Relaxed structures from a DFT study of interstitial Cu at the I2 stacking fault on (0001) in InN (P63mc)

They can include metastable forms and reference structures, such as a clean host or a free molecule. Learned potentials proposed many of the starting structures, and made any amorphous part.

A guest at one site (CuIn96N96, charge +1), relaxed in r2SCAN:
193
Lattice="10.6427 -6.1446 0 0 12.2892 0 -1.7738 -1.0241 22.9259" pbc="T T T"
N 5.319 -3.072 2.156
N 8.863 -3.071 2.157
N -0.005 0.002 2.156
N 3.544 0.002 2.157
N 7.092 0.001 2.156
N 1.769 3.075 2.157
N 5.318 3.075 2.157
N 8.867 3.074 2.156
N -0.004 6.149 2.156
N 3.544 6.148 2.156
N 7.092 6.149 2.156
N 1.768 9.218 2.157
In 3.544 -2.048 2.848
In 1.769 1.026 2.849
In 5.318 1.026 2.849
In -0.005 4.1 2.848
In 3.544 4.099 2.849
In 7.092 4.099 2.848
In 8.865 -5.118 2.853
In 7.091 -2.046 2.853
In 8.865 1.027 2.852
In 1.77 7.171 2.853
In 5.317 7.17 2.852
In -0.004 10.243 2.853
N 8.864 -5.119 5.016
N 3.544 -2.047 5.012
N 7.091 -2.046 5.016
N 1.77 1.026 5.014
N 5.318 1.026 5.013
N 8.865 1.026 5.015
N -0.005 4.1 5.012
N 3.544 4.1 5.013
N 7.091 4.099 5.012
N 1.77 7.171 5.016
N 5.317 7.171 5.015
N -0.004 10.243 5.016
In 5.318 -3.07 5.704
In 8.866 -3.07 5.703
In -0.004 0.002 5.703
In 3.544 0.002 5.701
In 7.092 0.002 5.705
In 1.77 3.075 5.701
In 5.317 3.075 5.701
In 8.864 3.074 5.704
In -0.004 6.147 5.704
In 3.544 6.147 5.705
In 7.091 6.146 5.704
In 1.77 9.22 5.703
N 5.32 -3.071 7.871
N 8.867 -3.071 7.87
N -0.005 0.002 7.87
N 3.545 0.002 7.868
N 7.093 0.001 7.871
N 1.77 3.076 7.868
N 5.316 3.073 7.868
N 8.863 3.074 7.871
N -0.003 6.149 7.871
N 3.543 6.149 7.871
N 7.089 6.145 7.871
N 1.77 9.222 7.87
In 8.863 -5.12 8.556
In 3.546 -2.047 8.556
In 7.094 -2.048 8.558
In 1.77 1.027 8.553
In 5.319 1.025 8.555
In 8.865 1.026 8.562
In -0.003 4.101 8.556
In 3.543 4.101 8.555
In 7.088 4.097 8.558
In 1.77 7.175 8.558
In 5.317 7.171 8.562
In -0.006 10.242 8.556
N 8.861 -5.122 10.733
N 7.099 -2.05 10.734
N 3.549 -2.047 10.733
N 1.77 1.026 10.731
N 5.321 1.023 10.732
N 8.865 1.026 10.738
N -0.002 4.103 10.733
N 3.542 4.103 10.732
N 7.084 4.094 10.734
N 1.77 7.179 10.734
N 5.317 7.171 10.738
N -0.009 10.242 10.733
In 7.091 -4.096 11.432
In 1.77 -1.026 11.41
In 5.326 -1.027 11.418
In 8.867 -1.021 11.432
In 7.091 2.048 11.432
In -0.008 2.053 11.41
In 3.548 2.053 11.41
In 1.77 5.133 11.418
In 5.316 5.124 11.432
In 8.856 5.117 11.418
In -0.006 8.196 11.432
In 3.545 8.196 11.432
N 7.09 -4.095 13.611
N 1.77 -1.033 13.592
N 5.335 -1.032 13.601
N 8.864 -1.021 13.611
N 7.092 2.05 13.611
N -0.014 2.056 13.592
N 3.553 2.056 13.592
N 1.77 5.143 13.601
N 5.318 5.124 13.611
N 8.847 5.112 13.601
N -0.005 8.194 13.611
N 3.544 8.194 13.611
In -0.033 -0.014 14.244
In 3.572 -0.014 14.244
In 1.769 3.107 14.244
In 5.316 -3.077 14.305
In 8.86 -3.067 14.298
In 7.096 0.006 14.305
In 5.322 3.077 14.298
In 8.865 3.068 14.305
In -0.01 6.149 14.305
In 3.549 6.149 14.305
In 7.086 6.151 14.305
In 1.769 9.213 14.298
Cu 1.77 1.026 16.005
N 5.293 -3.062 16.477
N 8.813 -3.041 16.47
N 0.029 0.021 16.481
N 3.51 0.021 16.481
N 7.072 0.018 16.477
N 1.769 3.036 16.481
N 5.369 3.104 16.47
N 8.888 3.082 16.477
N -0.009 6.122 16.477
N 3.548 6.122 16.477
N 7.11 6.163 16.477
N 1.769 9.159 16.47
In 7.06 -4.084 17.183
In 5.313 -1.02 17.174
In 8.84 -1.001 17.183
In 7.122 2.06 17.183
In 1.77 5.118 17.174
In 5.342 5.144 17.183
In 8.869 5.125 17.174
In -0.011 8.163 17.183
In 3.55 8.163 17.183
In 1.77 -1.178 17.29
In -0.139 2.128 17.29
In 3.678 2.128 17.29
N 7.085 -4.089 19.347
N 5.31 -1.018 19.337
N 8.857 -1.02 19.348
N 7.097 2.056 19.348
N 1.77 5.114 19.337
N 5.325 5.124 19.348
N 8.872 5.127 19.337
N -0.002 8.187 19.347
N 3.541 8.187 19.348
N 1.77 -1.043 19.411
N -0.022 2.06 19.411
N 3.561 2.06 19.411
In 7.085 0.009 20.05
In -0.007 6.138 20.05
In 3.546 6.138 20.05
In 5.308 -3.069 20.05
In 8.834 -3.052 20.088
In -0.012 -0.002 20.075
In 3.551 -0.002 20.075
In 1.77 3.083 20.075
In 5.348 3.092 20.088
In 8.873 3.076 20.05
In 7.097 6.153 20.05
In 1.77 9.183 20.088
N 5.315 -3.069 22.212
N 8.858 -3.066 22.238
N -0.005 0.002 22.229
N 3.544 0.002 22.229
N 7.088 0.004 22.212
N 1.77 3.075 22.229
N 5.324 3.078 22.238
N 8.867 3.076 22.212
N -0.004 6.144 22.212
N 3.543 6.144 22.212
N 7.093 6.148 22.212
N 1.77 9.211 22.238
In 7.084 -4.096 22.922
In 1.77 -1.025 22.923
In 5.32 -1.024 22.921
In 8.863 -1.015 22.922
In 7.098 2.049 22.922
In -0.007 2.052 22.923
In 3.546 2.052 22.923
In 1.77 5.126 22.921
In 5.319 5.129 22.922
In 8.862 5.121 22.922
In -0.009 8.19 22.922
In 3.548 8.189 22.922

A guest at one site (CuIn96N96, charge +1), relaxed in r2SCAN:
193
Lattice="10.6427 -6.1446 0 0 12.2892 0 -1.7738 -1.0241 22.9259" pbc="T T T"
N 5.324 -3.074 2.147
N 8.865 -3.075 2.147
N -0.007 -0.004 2.145
N 7.101 -0.004 2.145
N 5.324 3.074 2.149
N 8.871 3.07 2.147
N 0 6.148 2.147
N 7.094 6.148 2.147
N 3.547 6.152 2.145
N 1.77 9.215 2.147
N 3.547 -0.004 2.15
N 1.77 3.074 2.15
In 8.867 -5.12 2.835
In 3.547 -2.058 2.82
In 7.095 -2.05 2.835
In 1.767 1.02 2.815
In 5.327 1.02 2.815
In 8.869 1.024 2.835
In -0.009 4.101 2.82
In 3.547 4.103 2.815
In 7.103 4.101 2.82
In 1.772 7.169 2.835
In 5.322 7.169 2.835
In -0.001 10.24 2.835
N 8.867 -5.121 5.008
N 3.547 -2.069 4.997
N 7.095 -2.05 5.008
N 1.763 1.018 4.991
N 5.331 1.018 4.991
N 8.87 1.024 5.008
N -0.018 4.106 4.997
N 3.547 4.108 4.991
N 7.113 4.107 4.997
N 1.772 7.17 5.008
N 5.322 7.17 5.008
N -0.001 10.239 5.008
In 3.547 -0.033 5.634
In 1.745 3.088 5.634
In 5.349 3.088 5.634
In 5.326 -3.074 5.696
In 8.864 -3.076 5.696
In -0.006 -0.004 5.69
In 7.101 -0.004 5.69
In 8.873 3.068 5.696
In 0.001 6.15 5.696
In 3.547 6.151 5.69
In 7.094 6.15 5.696
In 1.768 9.215 5.696
Cu 3.548 2.048 7.409
N 8.888 -3.087 7.868
N 5.324 -3.048 7.868
N -0.055 -0.032 7.863
N 3.547 0.036 7.87
N 7.15 -0.032 7.863
N 1.805 3.054 7.87
N 5.29 3.054 7.87
N 8.849 3.057 7.868
N 0.023 6.135 7.868
N 7.072 6.135 7.868
N 3.547 6.208 7.863
N 1.77 9.241 7.868
In 8.836 -5.128 8.578
In 7.117 -2.073 8.578
In 3.547 -2.043 8.572
In 8.901 1.017 8.578
In 0.004 4.094 8.572
In 7.09 4.094 8.572
In 1.763 7.201 8.578
In 5.331 7.201 8.578
In -0.023 10.216 8.578
In 1.635 0.944 8.681
In 5.459 0.944 8.682
In 3.547 4.256 8.682
N 8.865 -5.122 10.747
N 7.098 -2.051 10.748
N 3.547 -2.041 10.742
N 8.872 1.023 10.747
N 0.006 4.092 10.742
N 7.088 4.093 10.742
N 1.773 7.172 10.748
N 5.322 7.172 10.747
N -0.003 10.238 10.747
N 1.759 1.016 10.805
N 5.335 1.016 10.806
N 3.547 4.113 10.806
In 7.095 -4.097 11.467
In 1.769 -1.047 11.485
In 5.324 -1.048 11.485
In 8.87 -1.025 11.458
In 3.547 2.048 11.466
In -0.022 2.056 11.485
In 7.117 2.056 11.485
In 1.755 5.135 11.485
In 5.339 5.135 11.485
In 8.867 5.12 11.458
In -0.001 8.193 11.467
In 3.547 8.194 11.458
N 7.094 -4.097 13.633
N 1.773 -1.03 13.644
N 5.32 -1.03 13.644
N 8.868 -1.024 13.625
N 3.547 2.048 13.631
N -0.005 2.051 13.644
N 7.099 2.051 13.644
N 1.768 5.123 13.644
N 5.326 5.123 13.644
N 8.869 5.12 13.625
N -0.001 8.192 13.633
N 3.547 8.192 13.625
In 5.319 -3.079 14.343
In 8.863 -3.068 14.343
In -0.002 -0.001 14.339
In 3.547 0 14.341
In 7.096 -0.001 14.339
In 1.773 3.071 14.341
In 5.32 3.071 14.341
In 8.873 3.077 14.343
In -0.007 6.146 14.343
In 3.547 6.146 14.339
In 7.101 6.146 14.343
In 1.774 9.21 14.343
N 5.32 -3.075 16.503
N 8.867 -3.071 16.503
N -0.001 0 16.501
N 3.546 0 16.502
N 7.094 -0.001 16.5
N 1.773 3.071 16.502
N 5.32 3.071 16.501
N 8.869 3.074 16.503
N -0.003 6.145 16.503
N 3.547 6.144 16.5
N 7.096 6.144 16.503
N 1.773 9.215 16.503
In 7.095 -4.097 17.198
In 1.773 -1.025 17.196
In 5.32 -1.025 17.194
In 8.867 -1.024 17.199
In -0.001 2.048 17.196
In 3.547 2.048 17.198
In 7.095 2.048 17.194
In 1.773 5.12 17.194
In 5.321 5.12 17.194
In 8.87 5.121 17.199
In -0.001 8.192 17.198
In 3.547 8.191 17.199
N 7.095 -4.097 19.362
N 1.773 -1.025 19.361
N 5.32 -1.024 19.359
N 8.868 -1.025 19.362
N -0.001 2.048 19.361
N 3.547 2.048 19.363
N 7.094 2.048 19.358
N 1.773 5.12 19.359
N 5.321 5.12 19.358
N 8.869 5.12 19.363
N 0 8.193 19.362
N 3.547 8.192 19.362
In 5.321 -3.073 20.049
In 7.094 0 20.049
In 5.321 3.072 20.05
In 8.868 3.071 20.049
In -0.001 6.144 20.049
In 3.547 6.143 20.049
In 7.094 6.144 20.049
In 8.868 -3.073 20.051
In 0 0 20.052
In 3.547 -0.001 20.051
In 1.773 3.072 20.051
In 1.773 9.216 20.051
N 5.321 -3.073 22.216
N 8.867 -3.072 22.219
N -0.001 -0.001 22.221
N 3.548 -0.001 22.22
N 7.095 0 22.216
N 1.773 3.073 22.22
N 5.322 3.073 22.218
N 8.868 3.071 22.216
N -0.001 6.145 22.216
N 3.547 6.144 22.216
N 7.093 6.144 22.216
N 1.773 9.215 22.219
In 7.093 -4.098 22.902
In 1.773 -1.026 22.902
In 5.324 -1.026 22.901
In 8.868 -1.023 22.902
In -0.002 2.049 22.902
In 3.548 2.049 22.901
In 7.096 2.047 22.903
In 1.773 5.124 22.901
In 5.32 5.122 22.903
In 8.865 5.118 22.901
In -0.002 8.192 22.902
In 3.549 8.191 22.902

A guest at one site (CuIn96N96, charge +1), relaxed in r2SCAN:
193
Lattice="10.6427 -6.1446 0 0 12.2892 0 -1.7738 -1.0241 22.9259" pbc="T T T"
N 5.321 3.071 2.15
N 5.322 -3.073 2.151
N 8.868 -3.074 2.16
N 0 -0.001 2.167
N 3.547 0.001 2.159
N 7.095 -0.001 2.152
N 1.775 3.07 2.159
N 8.871 3.071 2.16
N 0 6.144 2.151
N 3.548 6.144 2.152
N 7.096 6.146 2.16
N 1.772 9.216 2.16
In 8.868 -5.12 2.848
In 3.55 -2.05 2.835
In 7.092 -2.047 2.836
In 1.775 1.024 2.848
In 5.324 1.025 2.837
In 8.869 1.02 2.837
In 0 4.098 2.835
In 3.551 4.097 2.837
In 7.092 4.094 2.835
In 1.774 7.165 2.836
In 5.318 7.17 2.837
In 0 10.239 2.848
N 8.867 -5.12 5.029
N 3.554 -2.052 5.006
N 7.09 -2.046 5.007
N 1.776 1.025 5.029
N 5.327 1.026 5.007
N 8.869 1.017 5.007
N 0 4.103 5.006
N 3.553 4.099 5.007
N 7.089 4.092 5.006
N 1.774 7.162 5.007
N 5.316 7.171 5.007
N 0 10.238 5.029
In 5.325 -3.075 5.7
In 8.868 -3.057 5.68
In 0 -0.001 5.691
In 3.562 -0.007 5.681
In 7.095 -0.001 5.697
In 1.775 3.087 5.681
In 5.318 3.07 5.7
In 8.856 3.063 5.68
In 0 6.148 5.7
In 3.548 6.144 5.697
In 7.081 6.137 5.68
In 1.787 9.207 5.68
N 5.324 -3.074 7.872
N 8.864 -3.037 7.855
N 0.001 0 7.889
N 3.581 -0.013 7.855
N 7.095 -0.001 7.868
N 8.841 3.049 7.855
N 1.78 3.107 7.855
N 5.319 3.07 7.873
N 0 6.147 7.872
N 3.548 6.144 7.868
N 7.062 6.131 7.855
N 1.802 9.194 7.855
In 8.777 -5.068 8.488
In 1.866 1.076 8.489
In 0 10.134 8.488
In 3.553 -2.052 8.568
In 7.084 -2.036 8.57
In 5.338 1.027 8.57
In 8.864 1.007 8.57
In 0 4.102 8.568
In 3.559 4.108 8.57
In 7.09 4.093 8.568
In 1.779 7.152 8.57
In 5.305 7.172 8.57
Cu -0.003 -0.002 10.002
N 8.887 -5.131 10.74
N 3.583 -2.069 10.742
N 7.11 -2.054 10.744
N 1.756 1.013 10.74
N 5.31 1.013 10.744
N 8.866 1.039 10.744
N 0 4.137 10.742
N 3.533 4.091 10.744
N 7.059 4.075 10.742
N 1.777 7.183 10.744
N 5.333 7.158 10.744
N 0 10.261 10.74
In 7.094 -4.097 11.459
In 1.865 -1.078 11.53
In 5.342 -1.029 11.461
In 8.862 -1.004 11.461
In 3.548 2.048 11.459
In 7.081 2.031 11.461
In 0 2.153 11.53
In 1.78 5.14 11.461
In 5.3 5.115 11.461
In 8.777 5.067 11.53
In 0 8.191 11.459
In 3.562 8.176 11.461
N 7.098 -4.099 13.626
N 5.323 -1.026 13.629
N 8.868 -1.023 13.629
N 3.544 2.045 13.626
N 7.093 2.046 13.629
N 1.774 5.122 13.629
N 5.319 5.119 13.629
N 0 8.196 13.626
N 3.549 8.191 13.629
N 1.782 -1.03 13.667
N 0 2.057 13.667
N 8.86 5.114 13.667
In 5.321 -3.073 14.337
In 0 -0.001 14.342
In 7.095 -0.001 14.342
In 5.321 3.071 14.337
In 0 6.144 14.337
In 3.547 6.144 14.342
In 8.856 -3.064 14.354
In 3.562 0.005 14.354
In 1.786 3.081 14.354
In 8.867 3.056 14.354
In 7.08 6.15 14.354
In 1.775 9.2 14.354
N 5.322 -3.074 16.499
N 8.866 -3.072 16.51
N -0.001 -0.001 16.501
N 3.55 0.001 16.51
N 7.095 -0.001 16.503
N 1.776 3.073 16.51
N 5.321 3.071 16.499
N 8.868 3.068 16.51
N -0.001 6.144 16.499
N 3.547 6.144 16.503
N 7.092 6.145 16.51
N 1.773 9.213 16.51
In 7.093 -4.096 17.207
In 1.773 -1.025 17.2
In 5.324 -1.027 17.203
In 8.869 -1.022 17.204
In -0.001 2.047 17.2
In 3.55 2.049 17.207
In 7.092 2.047 17.204
In 1.773 5.123 17.203
In 5.319 5.117 17.204
In 8.868 5.119 17.201
In -0.001 8.19 17.207
In 3.55 8.191 17.204
N 7.095 -4.098 19.369
N 1.772 -1.025 19.364
N 5.322 -1.026 19.366
N 8.869 -1.024 19.367
N -0.001 2.046 19.364
N 3.548 2.048 19.369
N 7.094 2.048 19.366
N 1.773 5.121 19.366
N 5.321 5.119 19.366
N 8.869 5.12 19.364
N -0.001 8.192 19.369
N 3.548 8.192 19.367
In 5.322 -3.073 20.06
In 8.869 -3.074 20.059
In -0.001 -0.001 20.059
In 3.547 -0.002 20.057
In 7.095 0 20.058
In 1.772 3.071 20.057
In 5.322 3.072 20.062
In 8.868 3.073 20.06
In 0 6.144 20.06
In 3.548 6.143 20.058
In 7.095 6.143 20.06
In 1.773 9.217 20.059
N 5.322 -3.074 22.225
N 8.869 -3.074 22.225
N -0.002 -0.002 22.226
N 3.546 -0.002 22.223
N 7.095 0.001 22.224
N 1.772 3.071 22.223
N 5.322 3.072 22.228
N 8.868 3.073 22.227
N 0 6.145 22.225
N 3.549 6.143 22.224
N 7.096 6.143 22.227
N 1.773 9.217 22.225
In 7.095 -4.098 22.915
In 1.773 -1.024 22.914
In 5.321 -1.025 22.91
In 8.869 -1.025 22.909
In 0 2.046 22.914
In 3.547 2.047 22.908
In 7.096 2.048 22.916
In 1.774 5.119 22.91
In 5.322 5.121 22.916
In -0.001 8.193 22.914
In 3.547 8.192 22.909
In -1.774 11.264 22.92

A guest at one site (CuIn96N96, charge +1), relaxed in r2SCAN:
193
Lattice="10.6427 -6.1446 0 0 12.2892 0 -1.7738 -1.0241 22.9259" pbc="T T T"
N 5.316 -3.075 2.154
N 8.866 -3.076 2.155
N -0.005 -0.003 2.155
N 3.543 -0.003 2.156
N 7.09 -0.003 2.152
N 1.769 3.069 2.156
N 5.316 3.069 2.154
N 8.865 3.07 2.154
N -0.004 6.141 2.154
N 3.543 6.141 2.152
N 7.091 6.142 2.154
N 1.769 9.215 2.155
In 8.864 -5.124 2.844
In 3.543 -2.051 2.844
In 7.091 -2.051 2.839
In 1.769 1.021 2.843
In 5.317 1.021 2.842
In 8.864 1.021 2.839
In -0.004 4.093 2.844
In 3.543 4.094 2.842
In 7.089 4.093 2.839
In 1.769 7.166 2.839
In 5.316 7.166 2.839
In -0.005 10.238 2.844
N 8.863 -5.125 5.014
N 3.544 -2.051 5.014
N 7.093 -2.053 5.007
N 1.769 1.021 5.015
N 5.317 1.02 5.013
N 8.864 1.021 5.006
N -0.004 4.094 5.014
N 3.542 4.095 5.013
N 7.088 4.092 5.007
N 1.769 7.168 5.007
N 5.317 7.166 5.006
N -0.006 10.238 5.014
In 5.321 -3.077 5.691
In 8.864 -3.075 5.695
In -0.005 -0.003 5.696
In 3.544 -0.003 5.695
In 7.094 -0.006 5.691
In 1.769 3.07 5.695
In 5.317 3.069 5.694
In 8.86 3.068 5.691
In -0.004 6.146 5.691
In 3.542 6.146 5.691
In 7.087 6.138 5.691
In 1.769 9.214 5.695
N 5.327 -3.079 7.861
N 8.867 -3.077 7.867
N -0.005 -0.003 7.873
N 3.544 -0.003 7.873
N 7.098 -0.01 7.861
N 1.769 3.07 7.873
N 5.314 3.067 7.867
N 8.854 3.066 7.861
N 7.083 6.135 7.861
N -0.002 6.152 7.861
N 3.541 6.152 7.861
N 1.769 9.217 7.868
In 8.852 -5.129 8.537
In 3.554 -2.059 8.537
In 1.769 1.021 8.542
In 5.329 1.015 8.538
In -0.006 4.107 8.537
In 3.544 4.107 8.538
In -0.016 10.23 8.537
In 7.095 -2.054 8.559
In 8.864 1.021 8.554
In 7.086 4.091 8.559
In 1.769 7.17 8.559
In 5.317 7.166 8.554
N 8.83 -5.135 10.719
N 3.57 -2.075 10.719
N 7.091 -2.052 10.737
N 1.77 1.021 10.747
N 5.351 1.009 10.719
N 8.864 1.021 10.731
N -0.012 4.129 10.719
N 3.55 4.129 10.719
N 7.089 4.092 10.737
N 1.769 7.167 10.737
N 5.317 7.166 10.731
N -0.032 10.214 10.719
In 7.072 -4.095 11.44
In 1.769 -1.138 11.361
In 5.32 -1.03 11.438
In 8.851 -1.014 11.44
In 7.108 2.049 11.44
In -0.1 2.1 11.361
In 3.638 2.1 11.361
In 1.769 5.122 11.438
In 5.329 5.131 11.44
In 8.86 5.115 11.438
In -0.01 8.172 11.44
In 3.548 8.172 11.44
Cu 1.768 1.02 12.843
N 7.102 -4.111 13.614
N 1.769 -1.003 13.615
N 5.349 -1.046 13.611
N 8.879 -1.032 13.614
N 0.016 2.033 13.615
N 3.521 2.033 13.614
N 7.078 2.034 13.614
N 5.301 5.113 13.614
N 8.831 5.098 13.611
N 1.769 5.155 13.611
N -0.009 8.205 13.614
N 3.546 8.205 13.614
In 5.332 -3.089 14.328
In 8.863 -3.075 14.324
In 7.11 -0.01 14.328
In 5.317 3.069 14.324
In 8.848 3.055 14.328
In 7.07 6.135 14.328
In -0.009 6.161 14.328
In 3.547 6.161 14.328
In 1.769 9.213 14.324
In -0.093 -0.054 14.399
In 3.631 -0.054 14.399
In 1.769 3.171 14.399
N 5.321 -3.077 16.49
N 8.868 -3.078 16.485
N -0.016 -0.01 16.531
N 3.553 -0.009 16.532
N 7.093 -0.007 16.49
N 1.769 3.081 16.532
N 5.312 3.067 16.485
N 8.859 3.068 16.49
N -0.004 6.146 16.49
N 3.541 6.146 16.49
N 7.087 6.138 16.49
N 1.769 9.218 16.485
In 7.093 -4.104 17.193
In 1.769 -1.034 17.208
In 5.336 -1.039 17.216
In 8.869 -1.028 17.193
In -0.011 2.048 17.208
In 3.548 2.048 17.208
In 7.087 2.041 17.193
In 1.769 5.14 17.216
In 5.311 5.117 17.193
In 8.844 5.106 17.216
In -0.007 8.194 17.193
In 3.545 8.194 17.193
N 7.092 -4.101 19.355
N 1.769 -1.028 19.365
N 5.321 -1.03 19.371
N 8.866 -1.028 19.355
N -0.006 2.045 19.365
N 3.543 2.045 19.365
N 7.089 2.044 19.355
N 1.769 5.122 19.371
N 5.315 5.117 19.355
N 8.86 5.115 19.371
N -0.005 8.191 19.355
N 3.543 8.191 19.355
In 5.318 -3.08 20.059
In 8.862 -3.075 20.059
In -0.006 -0.004 20.06
In 3.544 -0.004 20.059
In 7.095 -0.002 20.059
In 1.769 3.07 20.059
In 5.318 3.07 20.059
In 8.863 3.065 20.059
In -0.008 6.145 20.059
In 3.546 6.145 20.059
In 7.086 6.142 20.059
In 1.769 9.212 20.059
N 5.317 -3.077 22.222
N 8.864 -3.076 22.221
N -0.005 -0.003 22.223
N 3.542 -0.004 22.222
N 7.092 -0.003 22.222
N 1.768 3.069 22.222
N 5.317 3.069 22.221
N 8.864 3.068 22.222
N -0.006 6.143 22.222
N 3.544 6.142 22.222
N 7.09 6.142 22.222
N 1.769 9.213 22.221
In 7.091 -4.1 22.916
In 1.769 -1.027 22.915
In 5.317 -1.028 22.912
In 8.864 -1.028 22.915
In -0.005 2.045 22.915
In 3.542 2.045 22.913
In 7.091 2.045 22.915
In 1.769 5.118 22.912
In 5.317 5.117 22.915
In 8.863 5.117 22.914
In -0.005 8.191 22.916
In 3.543 8.19 22.915

A guest at one site (CuIn96N96, charge +1), relaxed in r2SCAN:
193
Lattice="10.6427 -6.1446 0 0 12.2892 0 -1.7738 -1.0241 22.9259" pbc="T T T"
N 8.869 -3.068 2.144
N 8.868 3.077 2.143
N -0.001 6.15 2.145
N 3.547 6.15 2.144
N 7.095 6.149 2.145
N 5.319 -3.067 2.153
N 0 0.007 2.153
N 3.547 0.005 2.16
N 7.094 0.007 2.152
N 1.772 3.076 2.153
N 5.322 3.076 2.152
N 1.775 9.222 2.153
In 8.865 -5.114 2.83
In 3.547 -2.044 2.841
In 7.097 -2.045 2.828
In 1.772 1.03 2.841
In 5.322 1.03 2.841
In 8.871 1.031 2.83
In -0.004 4.103 2.829
In 3.547 4.104 2.828
In 7.098 4.103 2.83
In 1.773 7.17 2.83
In 5.32 7.17 2.829
In -0.003 10.244 2.828
N 8.863 -5.113 5
N 3.547 -2.046 5.022
N 7.101 -2.047 4.999
N 1.771 1.03 5.022
N 5.323 1.03 5.022
N 8.873 1.032 5
N -0.006 4.104 5
N 3.547 4.109 4.999
N 7.1 4.104 5
N 1.773 7.168 5
N 5.321 7.168 5
N -0.007 10.242 4.999
In 5.334 -3.076 5.674
In 8.872 -3.069 5.693
In -0.015 -0.002 5.673
In 3.547 0.005 5.684
In 7.109 -0.002 5.674
In 1.772 3.093 5.674
In 5.322 3.093 5.674
In 8.865 3.075 5.693
In -0.001 6.15 5.69
In 7.095 6.15 5.69
In 3.547 6.153 5.693
In 1.76 9.213 5.673
N 5.349 -3.09 7.848
N -0.034 -0.008 7.848
N 7.128 -0.008 7.848
N 1.768 3.113 7.848
N 5.326 3.113 7.848
N 1.746 9.199 7.848
N 8.871 -3.069 7.865
N 3.548 0.005 7.882
N 8.866 3.076 7.866
N -0.001 6.15 7.861
N 7.095 6.15 7.861
N 3.547 6.153 7.865
In 3.547 -2.15 8.481
In 1.681 1.082 8.481
In 5.412 1.082 8.482
In 8.852 -5.112 8.563
In 7.1 -2.046 8.561
In 8.885 1.033 8.563
In -0.012 4.114 8.563
In 3.547 4.108 8.561
In 7.106 4.114 8.563
In 1.768 7.157 8.563
In 5.326 7.157 8.563
In -0.006 10.243 8.561
Cu 3.545 0.002 9.995
N 8.88 -5.126 10.737
N 7.13 -2.064 10.735
N 3.547 -2.022 10.733
N 1.791 1.019 10.733
N 5.302 1.019 10.733
N 8.856 1.019 10.737
N 0.014 4.096 10.737
N 3.547 4.143 10.735
N 7.08 4.096 10.737
N 1.77 7.189 10.737
N 5.324 7.189 10.737
N -0.037 10.225 10.735
In 7.109 -4.107 11.454
In 1.681 -1.072 11.523
In 5.412 -1.072 11.523
In 8.889 -1.024 11.454
In -0.002 2.054 11.452
In 7.095 2.054 11.452
In 3.547 2.159 11.523
In 1.767 5.146 11.454
In 5.327 5.146 11.454
In 8.847 5.121 11.454
In -0.015 8.182 11.454
In 3.547 8.197 11.452
N 7.096 -4.093 13.622
N 8.87 -1.02 13.622
N 0.002 2.051 13.619
N 7.091 2.051 13.619
N 1.773 5.127 13.622
N 5.321 5.127 13.622
N 8.866 5.124 13.622
N -0.003 8.196 13.622
N 3.547 8.201 13.619
N 1.764 -1.024 13.66
N 5.329 -1.024 13.66
N 3.547 2.063 13.66
In 5.322 -3.083 14.347
In 8.868 -3.068 14.33
In -0.016 0.011 14.347
In 3.546 0.005 14.335
In 7.109 0.011 14.347
In 1.76 3.087 14.347
In 5.333 3.086 14.347
In 8.868 3.077 14.33
In -0.001 6.149 14.334
In 3.546 6.149 14.33
In 7.094 6.149 14.334
In 1.771 9.206 14.347
N 5.32 -3.071 16.503
N 8.868 -3.068 16.492
N -0.004 0.006 16.503
N 3.546 0.005 16.494
N 7.097 0.006 16.504
N 1.77 3.079 16.503
N 5.323 3.079 16.503
N 8.867 3.077 16.492
N -0.001 6.149 16.496
N 7.094 6.149 16.496
N 3.546 6.15 16.492
N 1.772 9.219 16.503
In 7.097 -4.093 17.197
In 1.773 -1.02 17.194
In 5.32 -1.019 17.193
In 8.871 -1.021 17.196
In -0.003 2.054 17.2
In 3.546 2.053 17.193
In 7.097 2.054 17.2
In 1.773 5.128 17.197
In 5.32 5.129 17.196
In 8.866 5.123 17.197
In -0.004 8.197 17.197
In 3.546 8.195 17.2
N 7.095 -4.092 19.36
N 1.773 -1.019 19.357
N 5.319 -1.019 19.357
N 8.869 -1.02 19.359
N -0.001 2.052 19.362
N 3.546 2.052 19.357
N 7.095 2.054 19.362
N 1.773 5.126 19.36
N 5.32 5.126 19.359
N 8.868 5.125 19.359
N -0.001 8.198 19.359
N 3.546 8.198 19.362
In 7.094 0.004 20.05
In 5.319 3.077 20.05
In 5.32 -3.067 20.052
In 8.868 -3.068 20.053
In 0 0.004 20.053
In 3.546 0.004 20.052
In 1.773 3.077 20.052
In 8.869 3.078 20.055
In 3.547 6.15 20.053
In 7.095 6.149 20.051
In -0.001 6.15 20.051
In 1.772 9.223 20.053
N 5.319 -3.067 22.218
N 8.869 -3.068 22.218
N 0 0.004 22.22
N 3.545 0.004 22.219
N 7.093 0.004 22.216
N 1.773 3.076 22.218
N 5.319 3.077 22.216
N 8.869 3.078 22.221
N 7.095 6.148 22.217
N -0.001 6.151 22.217
N 3.547 6.151 22.218
N 1.773 9.223 22.22
In 8.869 -7.163 22.909
In 3.546 -4.091 22.908
In 7.094 -4.092 22.902
In 1.773 -1.019 22.913
In 5.32 -1.019 22.907
In 8.868 -1.019 22.903
In -0.001 2.052 22.908
In 3.547 2.052 22.907
In 7.094 2.053 22.901
In 1.773 5.125 22.902
In 5.321 5.125 22.903
In 0 8.198 22.909
